Relaxed structures: Cmcm ScGe(010) on Pm-3m Ti3InN(110)

3 cells of ScGe(010) on 2 of Ti3InN(110), with [100] along [001]; the film is strained by +4.8% and +4.2% in the plane and −1.7% along its normal. The learned potential PET-MAD placed the film on the substrate, for up to three pairs of terminations. DFT then relaxed up to 6 Å on each side of the interface, with the rest of the substrate held and the rest of the film rigid, and the same atoms of each slab alone.

The interface (18 Ge, 8 In, 8 N, 18 Sc and 24 Ti atoms), relaxed in r2SCAN+rVV10:
76
Lattice="4.1785 0 0 0 11.8187 0 0 0 38.4" pbc="T T F"
Ti 4.176 2.954 6.842
Ti 4.176 8.863 6.842
In 0 0.007 6.977
In 0 5.917 6.977
N 2.099 2.957 7.086
N 2.099 8.866 7.086
Ti 2.087 1.424 8.31
Ti 2.09 4.491 8.312
Ti 2.087 7.334 8.31
Ti 2.09 10.4 8.312
N 2.083 0.003 9.848
N 2.083 5.912 9.848
Ti 4.171 5.906 9.833
Ti 4.171 11.815 9.833
In 0.002 2.955 9.858
In 0.002 8.865 9.858
Ti 2.091 1.466 11.331
Ti 2.09 4.443 11.326
Ti 2.091 7.375 11.331
Ti 2.09 10.352 11.326
In 4.175 0.002 12.794
Ti 4.175 2.949 12.806
N 2.086 2.962 12.793
In 4.174 5.911 12.813
N 2.082 8.866 12.784
Ti 4.172 8.871 12.803
Ti 2.081 1.484 14.265
Ti 2.081 4.408 14.292
Ti 2.082 7.426 14.283
Ti 2.082 10.338 14.262
N 2.073 0.005 15.705
Ti 4.163 0.008 15.697
N 2.077 5.92 15.696
Ti 4.167 5.919 15.767
In 4.168 8.862 15.85
In 4.167 2.976 15.858
Ti 2.077 1.464 17.075
Ti 2.076 10.369 17.076
Ti 2.076 4.506 17.166
Ti 2.076 7.343 17.156
Sc 4.162 5.961 19.097
Sc 4.161 2.017 19.158
Sc 4.162 9.926 19.162
Ge 2.072 0.053 19.372
Ge 2.071 7.972 19.63
Ge 2.071 3.977 19.66
Ge 2.069 2.04 21.408
Ge 2.069 5.971 21.426
Ge 2.07 9.903 21.404
Sc 4.159 0.062 21.769
Sc 4.159 3.994 21.831
Sc 4.159 7.952 21.823
Sc 2.069 2.032 24.119
Sc 2.069 5.972 24.119
Sc 2.069 9.911 24.119
Ge 4.158 0.064 24.568
Ge 4.158 4.004 24.568
Ge 4.158 7.943 24.568
Ge 4.157 2.033 26.333
Ge 4.157 5.973 26.333
Ge 4.157 9.912 26.333
Sc 2.067 0.062 26.781
Sc 2.067 4.002 26.781
Sc 2.067 7.942 26.781
Sc 4.159 2.028 29.067
Sc 4.159 5.967 29.067
Sc 4.159 9.907 29.067
Ge 2.069 0.064 29.521
Ge 2.069 4.004 29.521
Ge 2.069 7.943 29.521
Ge 2.07 2.03 31.4
Ge 2.07 5.97 31.4
Ge 2.07 9.909 31.4
Sc 4.156 0.062 31.582
Sc 4.156 4.002 31.582
Sc 4.156 7.941 31.582

The strained slab of Cmcm ScGe(010) alone (18 Ge and 18 Sc atoms), relaxed in r2SCAN+rVV10:
36
Lattice="4.1785 0 0 0 11.8187 0 0 0 25.6" pbc="T T F"
Sc 4.139 2.049 6.645
Sc 4.139 5.989 6.645
Sc 4.139 9.928 6.645
Ge 2.05 0.079 6.817
Ge 2.05 4.019 6.817
Ge 2.05 7.958 6.817
Ge 2.05 2.049 8.733
Ge 2.05 5.988 8.733
Ge 2.05 9.928 8.733
Sc 4.139 0.078 9.176
Sc 4.139 4.018 9.176
Sc 4.139 7.957 9.176
Sc 2.049 2.046 11.468
Sc 2.049 5.986 11.468
Sc 2.049 9.925 11.468
Ge 4.139 0.078 11.917
Ge 4.139 4.018 11.917
Ge 4.139 7.958 11.917
Ge 4.138 2.047 13.683
Ge 4.138 5.987 13.683
Ge 4.138 9.926 13.683
Sc 2.048 0.077 14.131
Sc 2.048 4.016 14.131
Sc 2.048 7.956 14.131
Sc 4.139 2.042 16.416
Sc 4.139 5.981 16.416
Sc 4.139 9.921 16.416
Ge 2.05 0.078 16.87
Ge 2.05 4.018 16.87
Ge 2.05 7.957 16.87
Ge 2.05 2.045 18.749
Ge 2.05 5.984 18.749
Ge 2.05 9.924 18.749
Sc 4.137 0.076 18.932
Sc 4.137 4.016 18.932
Sc 4.137 7.955 18.932

The interface (18 Ge, 8 In, 8 N, 18 Sc and 24 Ti atoms), relaxed in r2SCAN+rVV10:
76
Lattice="4.1785 0 0 0 11.8187 0 0 0 38.4" pbc="T T F"
Ti 2.082 1.332 6.887
Ti 2.086 4.58 6.895
Ti 2.082 7.241 6.887
Ti 2.086 10.489 6.895
In 4.176 2.953 8.187
Ti 4.171 5.907 8.237
In 4.176 8.863 8.187
Ti 4.171 11.817 8.237
N 2.08 0.006 8.393
N 2.08 5.915 8.393
Ti 2.09 1.498 9.758
Ti 2.087 4.415 9.758
Ti 2.09 7.407 9.758
Ti 2.087 10.325 9.758
In 4.177 0.001 11.216
N 2.086 2.955 11.221
Ti 4.175 2.953 11.223
In 4.177 5.911 11.216
N 2.086 8.865 11.221
Ti 4.175 8.862 11.223
Ti 2.088 1.467 12.685
Ti 2.087 4.444 12.691
Ti 2.088 7.379 12.683
Ti 2.088 10.352 12.7
Ti 4.178 0.017 14.139
Ti 4.177 5.929 14.126
N 2.089 0.027 14.21
In 4.177 2.973 14.194
N 2.088 5.919 14.201
In 4.177 8.884 14.208
Ti 2.088 1.524 15.672
Ti 2.088 4.455 15.675
Ti 2.088 7.408 15.678
Ti 2.088 10.388 15.705
In 4.177 5.921 17.036
In 4.177 0.061 17.054
N 2.088 3 17.239
Ti 4.177 3.004 17.179
N 2.088 8.885 17.177
Ti 4.177 8.851 17.186
Sc 2.088 1.355 18.88
Sc 2.088 4.717 18.855
Sc 2.088 9.016 19.288
Ge 4.177 7.116 19.584
Ge 4.177 10.882 19.625
Ge 4.177 3.057 19.775
Ge 4.177 1.12 21.424
Ge 4.177 5.063 21.387
Ge 4.177 8.993 21.497
Sc 2.088 3.086 21.818
Sc 2.088 6.968 21.773
Sc 2.088 11.027 21.791
Sc 4.177 1.146 24.127
Sc 4.177 5.085 24.127
Sc 4.177 9.025 24.127
Ge 2.088 3.117 24.576
Ge 2.088 7.057 24.576
Ge 2.088 10.996 24.576
Ge 2.087 1.147 26.342
Ge 2.087 5.086 26.342
Ge 2.087 9.026 26.342
Sc 4.176 3.115 26.79
Sc 4.176 7.055 26.79
Sc 4.176 10.995 26.79
Sc 2.089 1.141 29.075
Sc 2.089 5.081 29.075
Sc 2.089 9.02 29.075
Ge 4.178 3.117 29.529
Ge 4.178 7.057 29.529
Ge 4.178 10.996 29.529
Ge 0 1.144 31.408
Ge 0 5.083 31.408
Ge 0 9.023 31.408
Sc 2.086 3.115 31.591
Sc 2.086 7.055 31.591
Sc 2.086 10.994 31.591

The interface (18 Ge, 8 In, 8 N, 18 Sc and 24 Ti atoms), relaxed in r2SCAN+rVV10:
76
Lattice="4.1785 0 0 0 11.8187 0 0 0 40.32" pbc="T T F"
Ti 2.086 1.405 7.4
Ti 2.086 7.315 7.4
In 4.177 2.868 8.523
N 2.086 5.819 8.528
In 4.177 8.777 8.523
N 2.086 11.729 8.528
Ti 4.176 5.785 8.562
Ti 4.176 11.694 8.562
Ti 2.087 4.335 9.886
Ti 2.087 10.244 9.886
Ti 2.09 1.423 10.076
Ti 2.09 7.332 10.076
Ti 4.174 2.927 11.474
N 2.086 2.97 11.478
In 4.178 5.87 11.482
Ti 4.174 8.836 11.474
N 2.086 8.879 11.478
In 4.178 11.78 11.482
Ti 2.089 1.477 12.936
Ti 2.089 4.432 12.936
Ti 2.089 7.387 12.936
Ti 2.089 10.341 12.936
In 0 2.903 14.411
Ti 0.001 5.896 14.407
N 2.09 5.92 14.423
Ti 0.001 11.794 14.42
N 2.09 11.786 14.416
In 0 8.815 14.469
Ti 2.09 4.349 15.767
Ti 2.09 10.252 15.844
Ti 2.09 1.31 15.985
Ti 2.09 7.243 16.05
Ti 0 2.772 17.34
N 2.089 2.853 17.255
In 0.001 5.767 17.419
N 2.091 8.778 17.354
In 0.001 11.743 17.488
Ti 0.001 8.666 17.553
Ti 2.091 4.224 18.606
Ti 2.091 10.258 18.628
Sc 0.002 1.878 20.416
Sc 0.002 5.834 20.545
Ge 2.091 7.829 20.543
Sc 0.002 9.728 20.666
Ge 2.091 11.689 20.981
Ge 2.092 3.836 21.103
Ge 2.091 1.866 22.792
Ge 2.092 5.821 22.798
Ge 2.091 9.717 22.758
Sc 0.002 3.85 23.23
Sc 0.002 7.746 23.157
Sc 0.002 11.727 23.214
Sc 2.091 1.848 25.506
Sc 2.091 5.788 25.506
Sc 2.091 9.727 25.506
Ge 0.003 3.82 25.955
Ge 0.003 7.759 25.955
Ge 0.003 11.699 25.955
Ge 0.002 1.849 27.72
Ge 0.002 5.789 27.72
Ge 0.002 9.728 27.72
Sc 2.09 3.818 28.168
Sc 2.09 7.758 28.168
Sc 2.09 11.697 28.168
Sc 0.003 1.844 30.454
Sc 0.003 5.783 30.454
Sc 0.003 9.723 30.454
Ge 2.092 3.82 30.907
Ge 2.092 7.759 30.907
Ge 2.092 11.699 30.907
Ge 2.093 1.846 32.787
Ge 2.093 5.786 32.787
Ge 2.093 9.726 32.787
Sc 0 3.818 32.969
Sc 0 7.757 32.969
Sc 0 11.697 32.969
